Relaxed structures from a DFT study of Be on Ga's site at the Ga core of the 30° Shockley partial in GaAs (F-43m)

They can include metastable forms and reference structures, such as a clean host or a free molecule. Learned potentials proposed many of the starting structures, and made any amorphous part.

The defect in the dipole's cell (As288BeGa287, charge +1), relaxed in r2SCAN:
576
Lattice="21.4436 -19.6645 0.9696 20.3312 19.6645 -0.8532 0 0 16.0337" pbc="T T T"
As 12.495 9.406 -0.358
Ga 28.727 10.216 -0.291
As 17.198 6.133 -0.184
Ga 26.456 6.942 -0.195
As 19.49 9.396 -0.167
As 26.427 9.391 -0.207
Ga 14.828 10.222 -0.241
Ga 21.806 10.209 -0.159
As 14.85 12.687 -0.223
Ga 24.116 13.478 -0.153
As 21.914 2.85 -0.065
Ga 17.264 3.682 -0.116
Ga 24.216 3.67 -0.085
As 24.153 6.122 -0.147
Ga 19.517 6.943 -0.15
As 21.806 12.663 -0.128
Ga 17.184 13.493 -0.144
As 24.137 15.932 -0.082
As 17.244 15.95 -0.069
Ga 19.577 16.781 -0.034
As 12.972 -0.457 0.143
Ga 15.219 0.413 0.056
Ga 22.039 0.399 0.051
Ga 12.99 -2.918 0.287
Ga 26.858 -2.865 0.253
As 29.295 -6.941 0.408
As 31.643 -3.593 0.413
Ga 10.732 -6.306 0.467
Ga 31.622 -6.076 0.503
As 10.759 -3.897 0.474
As 8.396 -7.014 0.592
Ga 6.101 -2.902 0.716
Ga 33.997 -2.804 0.845
As 6.138 -0.427 0.854
Ga 3.9 0.443 0.957
As 41.192 -0.418 1.075
Ga 38.894 0.417 1.12
As 34.144 -0.357 1.232
As 4.221 2.884 1.199
Ga 6.583 3.686 1.265
As 6.638 6.144 1.368
Ga 34.484 3.751 1.492
As 34.528 6.192 1.529
Ga 8.983 6.927 1.558
Ga 11.329 10.249 1.62
As 11.429 2.808 1.683
As 32.184 2.999 1.676
As 13.691 6.129 1.722
Ga 29.906 6.999 1.678
As 29.894 9.436 1.695
As 9.582 -0.622 1.763
Ga 13.746 3.673 1.799
As 27.621 6.139 1.8
Ga 16.019 6.947 1.803
As 16.001 9.405 1.776
As 22.962 9.39 1.843
Ga 18.326 10.215 1.833
Ga 25.271 10.204 1.806
As 25.263 12.655 1.834
As 18.437 2.857 1.914
As 25.381 2.856 1.924
Ga 20.748 3.672 1.927
Ga 27.673 3.685 1.868
As 20.682 6.124 1.864
Ga 22.993 6.937 1.857
As 18.34 12.672 1.862
Ga 20.66 13.489 1.885
As 30.032 -0.412 1.996
Ga 25.513 0.404 2.039
As 20.709 15.945 1.963
Ga 23.026 16.775 1.951
As 16.287 -0.415 2.116
As 23.219 -0.422 2.064
Ga 11.767 0.395 2.076
Ga 18.587 0.409 2.074
As 18.725 -16.788 2.192
Ga 21.04 -15.957 2.165
As 21.106 -13.502 2.245
As 21.045 -3.685 2.194
Ga 16.414 -2.867 2.217
Ga 23.357 -2.873 2.2
Ga 16.5 -12.664 2.306
Ga 23.427 -12.684 2.258
As 16.504 -10.216 2.331
As 23.45 -10.228 2.288
Ga 18.814 -9.403 2.288
Ga 25.775 -9.417 2.334
As 18.792 -6.951 2.273
As 25.768 -6.96 2.31
Ga 21.103 -6.138 2.259
As 14.12 -3.703 2.306
As 28.052 -3.685 2.296
Ga 30.37 -2.827 2.336
Ga 14.159 -6.156 2.35
Ga 28.093 -6.141 2.384
Ga 9.557 -3.011 2.405
Ga 32.164 0.655 2.363
As 30.45 -10.261 2.486
Ga 11.877 -9.436 2.465
As 11.864 -6.995 2.494
As 32.794 -6.938 2.539
Ga 7.236 -6.204 2.611
Ga 35.135 -6.152 2.745
As 7.251 -3.759 2.666
Ga 7.489 0.413 2.745
As 35.193 -3.692 2.821
Ga 37.547 -2.889 2.919
As 2.827 -0.424 2.962
Ga 0.543 0.423 3.01
As 37.784 -0.435 3.121
Ga 35.507 0.378 3.189
As 7.796 2.826 3.259
As 35.62 2.862 3.441
Ga 10.171 3.584 3.609
As 10.164 6.07 3.595
Ga 33.382 6.997 3.552
As 12.496 9.402 3.65
Ga 31.084 3.851 3.692
As 31.055 6.264 3.682
Ga 12.494 6.927 3.701
Ga 28.737 10.227 3.719
As 14.93 2.854 3.847
As 17.191 6.128 3.826
Ga 26.463 6.952 3.808
As 19.49 9.397 3.842
As 26.433 9.402 3.801
Ga 14.828 10.215 3.77
As 14.851 12.677 3.79
As 21.921 2.854 3.944
As 28.845 2.864 3.857
Ga 17.256 3.673 3.897
Ga 24.221 3.673 3.921
As 24.16 6.126 3.861
Ga 19.513 6.941 3.86
Ga 21.807 10.212 3.85
As 21.815 12.67 3.88
Ga 17.183 13.485 3.871
Ga 24.13 13.489 3.855
As 24.179 15.948 3.926
Ga 28.918 0.388 4.02
As 17.239 15.942 3.953
Ga 19.568 16.774 3.983
As 19.776 -0.416 4.074
As 26.638 -0.424 4.081
Ga 15.064 0.41 4.089
Ga 22.07 0.404 4.062
As 22.185 -16.782 4.161
Ga 17.582 -15.957 4.215
Ga 24.515 -15.953 4.178
As 17.582 -3.688 4.219
As 24.534 -3.693 4.227
Ga 19.884 -2.868 4.19
As 12.738 -0.435 4.198
As 17.644 -13.5 4.29
As 24.585 -13.498 4.265
Ga 19.955 -12.679 4.258
Ga 26.918 -12.686 4.331
As 19.968 -10.224 4.289
Ga 15.354 -9.407 4.347
Ga 22.285 -9.409 4.289
As 15.332 -6.96 4.339
As 22.269 -6.955 4.272
Ga 17.635 -6.139 4.279
Ga 24.589 -6.147 4.298
Ga 12.943 -2.883 4.299
Ga 26.85 -2.87 4.263
As 13.053 -10.235 4.434
As 26.952 -10.225 4.352
As 29.301 -6.938 4.412
As 31.662 -3.587 4.407
Ga 29.286 -9.412 4.462
Ga 10.673 -6.138 4.485
Ga 31.63 -6.073 4.504
As 10.639 -3.66 4.498
As 8.386 -6.992 4.603
Ga 6.169 -2.905 4.72
Ga 34.044 -2.854 4.829
As 6.407 -0.44 4.815
Ga 4.078 0.416 4.934
Ga 32.262 0.653 4.857
As 41.167 -0.426 5.109
As 34.39 -0.433 5.22
Ga 38.891 0.421 5.162
As 4.247 2.872 5.198
Ga 6.597 3.675 5.259
As 6.647 6.137 5.365
Ga 34.521 3.767 5.462
As 34.543 6.203 5.533
As 32.242 2.979 5.636
Ga 8.987 6.926 5.559
Ga 11.329 10.248 5.626
As 11.387 2.785 5.715
As 13.679 6.113 5.736
Ga 29.902 7.013 5.706
As 29.893 9.446 5.715
Ga 13.725 3.649 5.817
Ga 27.674 3.688 5.838
As 27.62 6.142 5.808
Ga 16.01 6.937 5.814
As 15.997 9.397 5.788
Ga 18.324 10.21 5.843
Ga 25.269 10.2 5.816
As 25.258 12.649 5.848
As 18.442 2.858 5.921
As 25.383 2.856 5.934
Ga 20.751 3.673 5.934
As 20.683 6.125 5.872
Ga 22.994 6.937 5.863
As 22.961 9.389 5.851
As 18.341 12.668 5.874
Ga 20.662 13.488 5.893
Ga 23.032 16.782 5.949
As 30.265 -0.348 5.991
As 20.714 15.945 5.969
As 16.309 -0.42 6.065
As 23.216 -0.42 6.096
Ga 18.602 0.41 6.051
Ga 25.508 0.405 6.074
As 18.727 -16.783 6.201
Ga 21.042 -15.951 6.176
As 21.048 -3.683 6.21
Ga 16.415 -2.871 6.211
Ga 23.36 -2.872 6.214
As 21.107 -13.496 6.254
Ga 16.514 -12.658 6.309
Ga 23.427 -12.674 6.268
As 16.51 -10.211 6.343
As 23.454 -10.219 6.297
Ga 18.819 -9.399 6.299
Ga 25.78 -9.407 6.344
As 18.793 -6.948 6.287
As 25.779 -6.948 6.317
Ga 14.165 -6.158 6.344
Ga 21.105 -6.136 6.271
As 14.123 -3.707 6.284
As 28.081 -3.664 6.296
Ga 30.402 -2.789 6.323
Ga 11.628 0.384 6.272
Ga 11.88 -9.438 6.436
As 11.868 -6.999 6.434
Ga 28.108 -6.127 6.387
As 30.452 -10.262 6.492
As 32.793 -6.939 6.546
Ga 7.23 -6.217 6.636
Ga 9.524 -3.009 6.624
As 7.226 -3.776 6.714
Ga 35.136 -6.165 6.76
As 35.192 -3.706 6.841
Ga 37.542 -2.888 6.939
As 2.86 -0.416 6.915
Ga 7.348 0.434 6.944
Ga 0.568 0.423 6.991
As 37.761 -0.429 7.166
Ga 35.501 0.454 7.215
As 9.516 -0.615 7.253
As 7.759 2.853 7.287
As 35.628 2.904 7.444
Ga 10.149 3.603 7.631
Ga 31.083 3.764 7.648
As 10.156 6.082 7.607
Ga 33.384 7.01 7.553
As 31.079 6.203 7.679
Ga 12.49 6.931 7.71
As 12.495 9.405 7.658
Ga 28.728 10.215 7.738
As 17.197 6.134 7.834
Ga 26.458 6.941 7.817
As 26.428 9.39 7.811
Ga 14.829 10.216 7.782
As 14.852 12.68 7.808
As 14.95 2.852 7.854
As 28.829 2.891 7.858
Ga 17.262 3.683 7.902
Ga 24.219 3.672 7.928
As 24.154 6.123 7.871
Ga 19.516 6.944 7.868
As 19.489 9.397 7.852
Ga 21.805 10.209 7.859
As 21.806 12.664 7.891
Ga 17.185 13.489 7.881
Ga 24.116 13.479 7.865
As 24.138 15.933 7.938
Ga 29.03 0.45 7.964
As 21.918 2.852 7.953
As 17.245 15.948 7.967
Ga 19.579 16.779 7.994
As 19.74 -0.413 8.091
As 26.737 -0.413 8.072
Ga 15.217 0.413 8.073
Ga 22.045 0.401 8.081
As 22.192 -16.782 8.166
Ga 24.523 -15.955 8.179
Ga 17.605 -15.947 8.228
As 17.568 -3.682 8.23
As 24.554 -3.681 8.235
Ga 19.873 -2.864 8.2
As 12.971 -0.457 8.16
As 17.65 -13.493 8.299
As 24.589 -13.5 8.266
Ga 19.961 -12.675 8.269
Ga 26.923 -12.697 8.334
As 19.976 -10.22 8.298
Ga 22.292 -9.404 8.299
As 15.318 -6.954 8.35
As 22.279 -6.949 8.28
Ga 17.625 -6.134 8.289
Ga 24.6 -6.137 8.306
Ga 12.989 -2.918 8.304
Ga 26.877 -2.865 8.266
As 13.034 -10.21 8.441
As 26.953 -10.232 8.359
Ga 15.345 -9.404 8.355
As 29.296 -6.942 8.421
As 31.64 -3.602 8.412
Ga 29.285 -9.418 8.47
Ga 10.732 -6.305 8.485
Ga 31.625 -6.09 8.515
As 10.759 -3.897 8.492
As 8.396 -7.015 8.615
Ga 6.101 -2.901 8.735
Ga 34.002 -2.889 8.834
As 6.138 -0.427 8.874
Ga 3.9 0.443 8.981
As 41.202 -0.42 9.12
As 34.294 -0.428 9.172
Ga 38.91 0.419 9.184
As 4.221 2.885 9.218
Ga 6.583 3.686 9.283
As 6.637 6.144 9.386
Ga 34.55 3.773 9.484
As 34.54 6.207 9.537
Ga 32.225 0.66 9.616
Ga 8.983 6.926 9.575
Ga 11.328 10.246 9.636
As 11.429 2.809 9.7
As 32.23 3.042 9.685
As 13.691 6.13 9.74
Ga 29.919 6.976 9.709
As 29.9 9.419 9.72
As 9.582 -0.621 9.779
Ga 13.745 3.674 9.816
As 27.625 6.141 9.817
Ga 16.018 6.947 9.823
As 16.001 9.404 9.8
Ga 25.27 10.204 9.823
As 18.436 2.858 9.93
As 25.386 2.855 9.939
Ga 20.747 3.673 9.943
Ga 27.67 3.692 9.868
As 20.681 6.125 9.881
Ga 22.992 6.939 9.873
As 22.962 9.391 9.859
Ga 18.326 10.214 9.853
As 18.34 12.671 9.885
As 25.264 12.654 9.851
Ga 20.66 13.488 9.906
As 20.709 15.944 9.987
Ga 23.026 16.775 9.971
As 16.283 -0.415 10.132
As 23.251 -0.417 10.086
As 30.14 -0.404 10.077
Ga 11.767 0.396 10.093
Ga 18.581 0.409 10.091
Ga 25.559 0.406 10.065
As 18.732 -16.783 10.217
Ga 21.049 -15.953 10.187
As 21.054 -3.681 10.211
Ga 16.413 -2.867 10.234
Ga 23.368 -2.868 10.218
As 21.11 -13.498 10.265
Ga 16.516 -12.658 10.318
Ga 23.431 -12.68 10.276
As 16.509 -10.212 10.346
As 23.455 -10.223 10.306
Ga 18.819 -9.399 10.305
As 25.777 -6.951 10.327
As 18.796 -6.947 10.29
Ga 21.109 -6.133 10.276
As 14.119 -3.704 10.323
As 28.075 -3.671 10.314
Ga 25.78 -9.411 10.351
Ga 14.159 -6.158 10.367
Ga 28.105 -6.135 10.4
Ga 9.557 -3.01 10.423
Ga 30.414 -2.859 10.372
As 30.449 -10.261 10.504
Ga 11.879 -9.44 10.481
As 11.864 -6.999 10.511
As 32.789 -6.94 10.559
Ga 7.236 -6.202 10.631
As 7.252 -3.758 10.684
Ga 35.127 -6.15 10.772
Ga 7.492 0.414 10.762
As 35.167 -3.684 10.861
Ga 37.523 -2.885 10.942
As 2.827 -0.424 10.989
Ga 0.544 0.423 11.047
As 37.694 -0.42 11.154
Ga 35.416 0.455 11.269
As 7.797 2.827 11.276
As 35.614 2.908 11.476
Ga 10.172 3.586 11.626
As 10.165 6.071 11.613
Ga 33.388 6.983 11.573
As 31.078 6.194 11.703
Ga 12.494 6.929 11.718
As 12.495 9.404 11.668
Ga 28.739 10.222 11.736
Ga 31.069 3.762 11.763
As 17.191 6.127 11.844
Ga 26.461 6.952 11.826
As 26.433 9.401 11.816
Ga 14.825 10.222 11.79
As 14.844 12.688 11.816
As 14.93 2.854 11.864
As 28.814 2.882 11.881
Ga 17.255 3.672 11.914
Ga 24.22 3.675 11.935
As 24.159 6.127 11.876
Ga 19.512 6.94 11.877
As 19.49 9.396 11.859
Ga 21.808 10.212 11.867
As 21.817 12.668 11.898
Ga 17.177 13.493 11.888
Ga 24.131 13.488 11.872
As 24.182 15.947 11.943
As 21.921 2.853 11.956
As 17.226 15.952 11.973
Ga 19.558 16.777 12.001
As 19.775 -0.417 12.085
As 26.717 -0.415 12.102
Ga 15.061 0.41 12.106
Ga 22.069 0.403 12.069
Ga 29.007 0.444 12.113
As 22.186 -16.782 12.185
Ga 24.516 -15.952 12.198
Ga 17.596 -15.948 12.24
As 17.582 -3.69 12.235
As 24.549 -3.684 12.244
Ga 19.884 -2.869 12.205
As 12.736 -0.436 12.215
As 17.643 -13.494 12.311
As 24.585 -13.497 12.284
Ga 19.957 -12.675 12.277
Ga 26.917 -12.687 12.349
As 19.971 -10.22 12.307
Ga 22.288 -9.405 12.306
As 22.275 -6.949 12.289
Ga 17.634 -6.142 12.295
Ga 24.597 -6.14 12.316
Ga 12.943 -2.885 12.316
Ga 26.872 -2.867 12.288
As 13.05 -10.247 12.45
As 26.95 -10.225 12.37
Ga 15.352 -9.415 12.365
As 15.33 -6.966 12.355
As 29.294 -6.942 12.433
As 31.644 -3.609 12.449
Ga 29.284 -9.415 12.481
Ga 10.673 -6.141 12.502
Ga 31.622 -6.09 12.531
As 10.639 -3.662 12.515
As 8.387 -6.995 12.619
Ga 6.171 -2.902 12.737
As 6.413 -0.438 12.832
Ga 33.991 -2.801 12.854
Ga 4.086 0.416 12.952
As 41.124 -0.421 13.128
As 34.091 -0.341 13.178
Ga 38.832 0.42 13.193
As 4.25 2.873 13.216
Ga 6.598 3.677 13.276
As 6.648 6.138 13.382
Ga 34.477 3.755 13.514
As 34.526 6.191 13.562
Ga 8.988 6.928 13.577
Ga 11.329 10.25 13.646
Be 32.2 0.68 13.659
As 11.388 2.785 13.731
As 32.223 2.871 13.699
Ga 29.912 6.989 13.722
As 29.896 9.428 13.723
Ga 13.726 3.649 13.834
As 13.679 6.113 13.753
As 27.618 6.146 13.824
Ga 16.01 6.937 13.831
As 15.998 9.397 13.803
Ga 25.269 10.199 13.832
As 18.441 2.857 13.936
As 25.372 2.854 13.947
Ga 20.751 3.672 13.949
Ga 27.656 3.698 13.887
As 20.683 6.123 13.887
Ga 22.993 6.936 13.88
As 22.961 9.388 13.867
Ga 18.324 10.211 13.858
As 25.258 12.648 13.864
As 18.341 12.669 13.886
Ga 20.662 13.488 13.907
As 20.714 15.945 13.981
Ga 23.031 16.782 13.962
As 16.307 -0.421 14.079
As 23.212 -0.423 14.095
As 30.295 -0.33 14.094
Ga 18.599 0.408 14.062
Ga 25.506 0.401 14.074
As 18.715 -16.785 14.229
Ga 21.035 -15.952 14.197
As 21.046 -3.686 14.224
Ga 16.414 -2.873 14.227
Ga 23.358 -2.873 14.227
As 21.102 -13.497 14.274
Ga 16.502 -12.669 14.333
Ga 23.424 -12.675 14.286
As 23.452 -10.219 14.314
Ga 18.813 -9.404 14.317
As 18.79 -6.952 14.304
As 25.779 -6.946 14.337
Ga 21.103 -6.139 14.287
As 14.122 -3.71 14.3
As 28.083 -3.658 14.326
Ga 11.629 0.384 14.289
As 16.503 -10.22 14.362
Ga 25.779 -9.407 14.362
As 11.867 -7.005 14.45
Ga 14.164 -6.162 14.36
Ga 28.108 -6.124 14.411
Ga 30.404 -2.785 14.375
As 30.452 -10.261 14.51
Ga 11.879 -9.445 14.454
As 32.789 -6.938 14.571
Ga 7.23 -6.215 14.649
Ga 9.525 -3.009 14.64
As 7.227 -3.775 14.73
Ga 35.121 -6.129 14.776
As 35.157 -3.661 14.863
As 2.857 -0.415 14.923
Ga 37.512 -2.872 14.952
Ga 0.564 0.423 14.993
Ga 7.352 0.435 14.961
As 37.634 -0.409 15.171
Ga 35.321 0.449 15.243
As 9.518 -0.615 15.27
As 7.76 2.853 15.304
As 35.593 2.897 15.484
Ga 10.151 3.603 15.648
As 10.156 6.082 15.623
Ga 33.369 7.003 15.585
Ga 31.076 3.74 15.694
As 31.069 6.185 15.701
Ga 12.491 6.932 15.727
As 14.951 2.851 15.871
As 28.809 2.885 15.882
Ga 28.959 0.437 15.991
As 19.735 -0.415 16.101
As 26.679 -0.417 16.081
As 22.191 -16.783 16.181
Ga 24.523 -15.955 16.195
As 17.565 -3.684 16.245
Ga 19.871 -2.866 16.214
Ga 17.574 -15.955 16.25
As 17.637 -13.5 16.322
As 24.588 -13.5 16.283
Ga 19.95 -12.68 16.287
As 19.969 -10.225 16.315
Ga 22.286 -9.409 16.316
As 22.272 -6.954 16.297
Ga 17.623 -6.137 16.306
Ga 24.592 -6.143 16.324
As 24.541 -3.688 16.251
Ga 26.923 -12.697 16.35
As 26.952 -10.232 16.376
Ga 15.34 -9.408 16.374
As 15.315 -6.957 16.367
As 13.03 -10.216 16.461
Ga 29.284 -9.416 16.487
